Relaxed surfaces of AlFe8 (R-3)

Miller indices refer to the conventional cell with roughly a = 7.0 Å, c = 7.5 Å. A slab's termination, or an adsorbate's site, needn't be the most stable one. Unless it was free, the lattice is the bulk crystal's, which may come from another functional.

A (2-1-13) slab (5 Al and 40 Fe atoms, net moment 97.8 μB), relaxed in RPBE:
45
Lattice="4.7898 0 0 -0.4454 11.0927 0 0 0 22.3899" pbc="T T F"
Al 3.444 6.154 7.042
Fe 4.776 0.016 7.092
Fe 0.435 2.456 7.123
Fe 3.032 3.62 7.127
Fe 0.913 4.89 7.138
Fe 1.189 7.404 7.139
Fe 1.654 9.831 7.062
Fe 2.583 1.194 7.184
Fe 3.867 8.694 7.161
Fe 1.682 3.051 9.126
Fe 4.335 4.332 9.091
Fe 2.573 7.948 9.116
Fe 0.444 9.232 9.14
Fe 1.214 0.604 9.16
Fe 3.878 1.882 9.168
Fe 2.138 5.501 9.185
Fe -0.028 6.774 9.161
Al 2.996 10.461 9.177
Fe 3.885 8.644 11.139
Fe 2.585 1.161 11.185
Fe 0.452 2.442 11.203
Al 3.008 3.68 11.195
Fe 0.775 4.919 11.187
Fe 3.431 6.2 11.205
Fe 1.244 7.367 11.155
Fe 4.327 11.086 11.235
Fe 1.687 9.81 11.251
Fe 1.255 0.587 13.229
Fe 3.879 1.86 13.205
Fe 2.138 5.479 13.222
Fe 0.013 6.757 13.23
Al 2.575 7.993 13.213
Fe 0.337 9.221 13.25
Fe 1.682 3.029 13.299
Fe 4.335 4.31 13.264
Fe 2.999 10.505 13.274
Fe 3.433 6.167 15.206
Fe 1.704 9.76 15.229
Al 2.572 1.207 15.348
Fe 0.314 2.471 15.252
Fe 2.985 3.74 15.263
Fe 0.792 4.905 15.267
Fe 1.24 7.344 15.298
Fe 3.917 8.623 15.328
Fe -0.408 11.05 15.251

A (2-1-13) slab with O added as an adsorbate (10 Al, 80 Fe and 1 O atoms, net moment 195.6 μB), relaxed in RPBE with the first 54 atoms held:
91
Lattice="9.5797 0 0 -0.4454 11.0927 0 0 0 22.3899" pbc="T T F"
Fe 4.776 0.016 5.842
Fe 9.566 0.016 5.842
Al 3.444 6.154 5.792
Al 8.234 6.154 5.792
Fe 1.654 9.831 5.812
Fe 6.444 9.831 5.812
Fe 2.583 1.194 5.934
Fe 7.373 1.194 5.934
Fe 0.435 2.456 5.873
Fe 5.225 2.456 5.873
Fe 3.032 3.62 5.877
Fe 7.822 3.62 5.877
Fe 0.913 4.89 5.888
Fe 5.703 4.89 5.888
Fe 1.189 7.404 5.889
Fe 5.979 7.404 5.889
Fe 3.867 8.694 5.911
Fe 8.657 8.694 5.911
Fe 4.335 4.332 7.841
Fe 9.125 4.332 7.841
Fe 1.214 0.604 7.91
Fe 6.004 0.604 7.91
Fe 3.878 1.882 7.918
Fe 8.668 1.882 7.918
Fe 1.682 3.051 7.876
Fe 6.472 3.051 7.876
Fe 2.138 5.501 7.935
Fe 6.928 5.501 7.935
Fe -0.028 6.774 7.911
Fe 4.762 6.774 7.911
Fe 2.573 7.948 7.866
Fe 7.362 7.948 7.866
Fe 0.444 9.232 7.89
Fe 5.234 9.232 7.89
Al 2.996 10.461 7.927
Al 7.786 10.461 7.927
Fe 2.585 1.161 9.935
Fe 7.375 1.161 9.935
Al 3.008 3.68 9.945
Al 7.798 3.68 9.945
Fe 0.775 4.919 9.937
Fe 5.565 4.919 9.937
Fe 1.244 7.367 9.905
Fe 6.034 7.367 9.905
Fe 3.885 8.644 9.889
Fe 8.674 8.644 9.889
Fe 0.452 2.442 9.953
Fe 5.241 2.442 9.953
Fe 3.431 6.2 9.955
Fe 8.221 6.2 9.955
Fe 1.687 9.81 10.001
Fe 6.477 9.81 10.001
Fe 4.327 11.086 9.985
Fe 9.117 11.086 9.985
Fe 1.274 0.599 12.009
Fe 6.047 0.586 11.98
Fe 3.862 1.856 11.98
Fe 8.678 1.858 11.967
Fe 1.679 3.039 12.029
Fe 6.475 3.025 12.039
Fe 4.325 4.304 12.023
Fe 9.123 4.307 12.009
Fe 2.142 5.476 11.972
Fe 6.926 5.477 11.972
Fe 0.012 6.755 11.977
Fe 4.801 6.753 11.979
Al 2.577 7.988 11.964
Al 7.365 7.99 11.96
Fe 0.34 9.22 11.996
Fe 5.133 9.218 11.999
Fe 3.004 10.495 12.017
Fe 7.791 10.504 12.013
Fe 5.15 2.466 13.979
Fe 7.771 3.728 14.001
Fe 0.774 4.934 13.987
Fe 5.575 4.904 14.014
Fe 3.435 6.159 13.955
Fe 8.218 6.158 13.952
Fe 1.24 7.338 14.048
Fe 6.028 7.341 14.047
Fe 1.711 9.749 13.963
Fe 6.514 9.755 13.981
Fe -0.429 11.004 13.984
Fe 4.396 11.038 13.992
Al 7.382 1.198 14.099
Fe 0.324 2.438 14.074
Fe 2.999 3.712 14.089
Fe 3.925 8.621 14.077
Fe 8.708 8.599 14.078
Al 2.61 1.131 14.209
O 1.91 2.556 15.179

A (2-1-13) slab with O added as an adsorbate (10 Al, 80 Fe and 1 O atoms, net moment 195.1 μB), relaxed in RPBE with the first 54 atoms held:
91
Lattice="9.5797 0 0 -0.4454 11.0927 0 0 0 22.3899" pbc="T T F"
Fe 4.776 0.016 5.842
Fe 9.566 0.016 5.842
Al 3.444 6.154 5.792
Al 8.234 6.154 5.792
Fe 1.654 9.831 5.812
Fe 6.444 9.831 5.812
Fe 2.583 1.194 5.934
Fe 7.373 1.194 5.934
Fe 0.435 2.456 5.873
Fe 5.225 2.456 5.873
Fe 3.032 3.62 5.877
Fe 7.822 3.62 5.877
Fe 0.913 4.89 5.888
Fe 5.703 4.89 5.888
Fe 1.189 7.404 5.889
Fe 5.979 7.404 5.889
Fe 3.867 8.694 5.911
Fe 8.657 8.694 5.911
Fe 4.335 4.332 7.841
Fe 9.125 4.332 7.841
Fe 1.214 0.604 7.91
Fe 6.004 0.604 7.91
Fe 3.878 1.882 7.918
Fe 8.668 1.882 7.918
Fe 1.682 3.051 7.876
Fe 6.472 3.051 7.876
Fe 2.138 5.501 7.935
Fe 6.928 5.501 7.935
Fe -0.028 6.774 7.911
Fe 4.762 6.774 7.911
Fe 2.573 7.948 7.866
Fe 7.362 7.948 7.866
Fe 0.444 9.232 7.89
Fe 5.234 9.232 7.89
Al 2.996 10.461 7.927
Al 7.786 10.461 7.927
Fe 2.585 1.161 9.935
Fe 7.375 1.161 9.935
Al 3.008 3.68 9.945
Al 7.798 3.68 9.945
Fe 0.775 4.919 9.937
Fe 5.565 4.919 9.937
Fe 1.244 7.367 9.905
Fe 6.034 7.367 9.905
Fe 3.885 8.644 9.889
Fe 8.674 8.644 9.889
Fe 0.452 2.442 9.953
Fe 5.241 2.442 9.953
Fe 3.431 6.2 9.955
Fe 8.221 6.2 9.955
Fe 1.687 9.81 10.001
Fe 6.477 9.81 10.001
Fe 4.327 11.086 9.985
Fe 9.117 11.086 9.985
Fe 8.664 1.859 11.949
Fe 1.255 0.59 11.967
Fe 6.039 0.588 11.974
Fe 3.877 1.858 11.952
Fe 1.68 3.028 12.045
Fe 6.47 3.027 12.047
Fe 4.337 4.31 12.012
Fe 9.125 4.306 12.009
Fe 2.139 5.479 11.981
Fe 6.93 5.478 11.965
Fe 0.026 6.753 11.98
Fe 4.806 6.756 11.981
Al 2.566 7.987 11.973
Al 7.38 7.996 11.974
Fe 0.338 9.227 12
Fe 5.131 9.225 11.991
Fe 2.985 10.503 12.045
Fe 7.783 10.508 12.015
Fe 8.224 6.143 13.925
Fe 0.306 2.449 13.992
Fe 5.102 2.472 13.999
Fe 2.992 3.726 14.005
Fe 7.77 3.727 14.011
Fe 0.8 4.872 14.02
Fe 5.597 4.903 14.02
Fe 3.453 6.143 13.956
Fe 3.947 8.618 14.039
Fe 6.498 9.764 13.975
Fe -0.428 11.068 13.963
Fe 4.38 11.051 14.004
Al 2.571 1.198 14.084
Al 7.35 1.208 14.099
Fe 1.271 7.274 14.097
Fe 6.048 7.346 14.051
Fe 8.68 8.606 14.136
Fe 1.731 9.759 14.06
O 0.649 8.685 15.196

A (2-1-13) slab with O added as an adsorbate (10 Al, 80 Fe and 1 O atoms, net moment 194.6 μB), relaxed in RPBE with the first 54 atoms held:
91
Lattice="9.5797 0 0 -0.4454 11.0927 0 0 0 22.3899" pbc="T T F"
Fe 4.776 0.016 5.842
Fe 9.566 0.016 5.842
Al 3.444 6.154 5.792
Al 8.234 6.154 5.792
Fe 1.654 9.831 5.812
Fe 6.444 9.831 5.812
Fe 2.583 1.194 5.934
Fe 7.373 1.194 5.934
Fe 0.435 2.456 5.873
Fe 5.225 2.456 5.873
Fe 3.032 3.62 5.877
Fe 7.822 3.62 5.877
Fe 0.913 4.89 5.888
Fe 5.703 4.89 5.888
Fe 1.189 7.404 5.889
Fe 5.979 7.404 5.889
Fe 3.867 8.694 5.911
Fe 8.657 8.694 5.911
Fe 4.335 4.332 7.841
Fe 9.125 4.332 7.841
Fe 1.214 0.604 7.91
Fe 6.004 0.604 7.91
Fe 3.878 1.882 7.918
Fe 8.668 1.882 7.918
Fe 1.682 3.051 7.876
Fe 6.472 3.051 7.876
Fe 2.138 5.501 7.935
Fe 6.928 5.501 7.935
Fe -0.028 6.774 7.911
Fe 4.762 6.774 7.911
Fe 2.573 7.948 7.866
Fe 7.362 7.948 7.866
Fe 0.444 9.232 7.89
Fe 5.234 9.232 7.89
Al 2.996 10.461 7.927
Al 7.786 10.461 7.927
Fe 2.585 1.161 9.935
Fe 7.375 1.161 9.935
Al 3.008 3.68 9.945
Al 7.798 3.68 9.945
Fe 0.775 4.919 9.937
Fe 5.565 4.919 9.937
Fe 1.244 7.367 9.905
Fe 6.034 7.367 9.905
Fe 3.885 8.644 9.889
Fe 8.674 8.644 9.889
Fe 0.452 2.442 9.953
Fe 5.241 2.442 9.953
Fe 3.431 6.2 9.955
Fe 8.221 6.2 9.955
Fe 1.687 9.81 10.001
Fe 6.477 9.81 10.001
Fe 4.327 11.086 9.985
Fe 9.117 11.086 9.985
Al 2.576 7.988 11.94
Al 7.362 7.991 11.95
Fe 1.253 0.58 11.984
Fe 6.048 0.588 11.973
Fe 3.879 1.86 11.952
Fe 8.667 1.861 11.957
Fe 1.679 3.028 12.049
Fe 6.47 3.032 12.045
Fe 4.334 4.313 12.009
Fe 9.126 4.312 12.013
Fe 2.141 5.479 11.976
Fe 6.928 5.48 11.969
Fe 0.017 6.759 11.988
Fe 4.803 6.758 11.984
Fe 0.342 9.227 12.004
Fe 5.124 9.22 12.004
Fe 2.989 10.503 12.034
Fe 7.79 10.505 12.017
Fe 0.304 2.477 14.006
Fe 5.102 2.483 14
Fe 2.988 3.74 14.005
Fe 7.768 3.742 14.007
Fe 0.791 4.914 14.015
Fe 5.586 4.912 14.011
Fe 3.444 6.15 13.971
Fe 8.224 6.162 13.953
Fe 6.044 7.357 14.048
Fe 8.684 8.626 14.048
Fe 6.498 9.771 13.969
Fe -0.428 11.061 14.001
Fe 4.384 11.071 13.98
Al 2.563 1.221 14.085
Al 7.352 1.216 14.105
Fe 1.213 7.351 14.057
Fe 3.936 8.65 14.085
Fe 1.675 9.807 14.061
O 2.4 8.357 15.135

A (2-1-13) slab (10 Al and 80 Fe atoms, net moment 195.5 μB), relaxed in RPBE with the first 54 atoms held:
90
Lattice="9.5797 0 0 -0.4454 11.0927 0 0 0 22.3899" pbc="T T F"
Fe 4.776 0.016 5.842
Fe 9.566 0.016 5.842
Al 3.444 6.154 5.792
Al 8.234 6.154 5.792
Fe 1.654 9.831 5.812
Fe 6.444 9.831 5.812
Fe 2.583 1.194 5.934
Fe 7.373 1.194 5.934
Fe 0.435 2.456 5.873
Fe 5.225 2.456 5.873
Fe 3.032 3.62 5.877
Fe 7.822 3.62 5.877
Fe 0.913 4.89 5.888
Fe 5.703 4.89 5.888
Fe 1.189 7.404 5.889
Fe 5.979 7.404 5.889
Fe 3.867 8.694 5.911
Fe 8.657 8.694 5.911
Fe 4.335 4.332 7.841
Fe 9.125 4.332 7.841
Fe 1.214 0.604 7.91
Fe 6.004 0.604 7.91
Fe 3.878 1.882 7.918
Fe 8.668 1.882 7.918
Fe 1.682 3.051 7.876
Fe 6.472 3.051 7.876
Fe 2.138 5.501 7.935
Fe 6.928 5.501 7.935
Fe -0.028 6.774 7.911
Fe 4.762 6.774 7.911
Fe 2.573 7.948 7.866
Fe 7.362 7.948 7.866
Fe 0.444 9.232 7.89
Fe 5.234 9.232 7.89
Al 2.996 10.461 7.927
Al 7.786 10.461 7.927
Fe 2.585 1.161 9.935
Fe 7.375 1.161 9.935
Al 3.008 3.68 9.945
Al 7.798 3.68 9.945
Fe 0.775 4.919 9.937
Fe 5.565 4.919 9.937
Fe 1.244 7.367 9.905
Fe 6.034 7.367 9.905
Fe 3.885 8.644 9.889
Fe 8.674 8.644 9.889
Fe 0.452 2.442 9.953
Fe 5.241 2.442 9.953
Fe 3.431 6.2 9.955
Fe 8.221 6.2 9.955
Fe 1.687 9.81 10.001
Fe 6.477 9.81 10.001
Fe 4.327 11.086 9.985
Fe 9.117 11.086 9.985
Fe 1.257 0.587 11.979
Fe 6.046 0.587 11.979
Fe 3.879 1.86 11.956
Fe 8.67 1.859 11.957
Fe 1.681 3.03 12.049
Fe 6.472 3.029 12.048
Fe 4.334 4.309 12.014
Fe 9.124 4.31 12.013
Fe 2.138 5.479 11.973
Fe 6.928 5.479 11.973
Fe 0.014 6.756 11.981
Fe 4.804 6.757 11.98
Al 2.576 7.992 11.964
Al 7.366 7.992 11.962
Fe 0.339 9.221 12
Fe 5.129 9.221 12
Fe 3.001 10.504 12.024
Fe 7.79 10.504 12.023
Fe 0.313 2.469 14.005
Fe 5.106 2.47 14.002
Fe 2.985 3.74 14.017
Fe 7.774 3.739 14.012
Fe 0.79 4.903 14.02
Fe 5.58 4.904 14.019
Fe 3.436 6.166 13.955
Fe 8.225 6.165 13.955
Fe 1.241 7.343 14.05
Fe 6.031 7.344 14.05
Fe 1.707 9.759 13.977
Fe 6.498 9.759 13.979
Fe -0.407 11.046 14.001
Fe 4.385 11.049 14
Al 2.574 1.205 14.099
Al 7.365 1.206 14.1
Fe 3.92 8.622 14.079
Fe 8.709 8.619 14.078
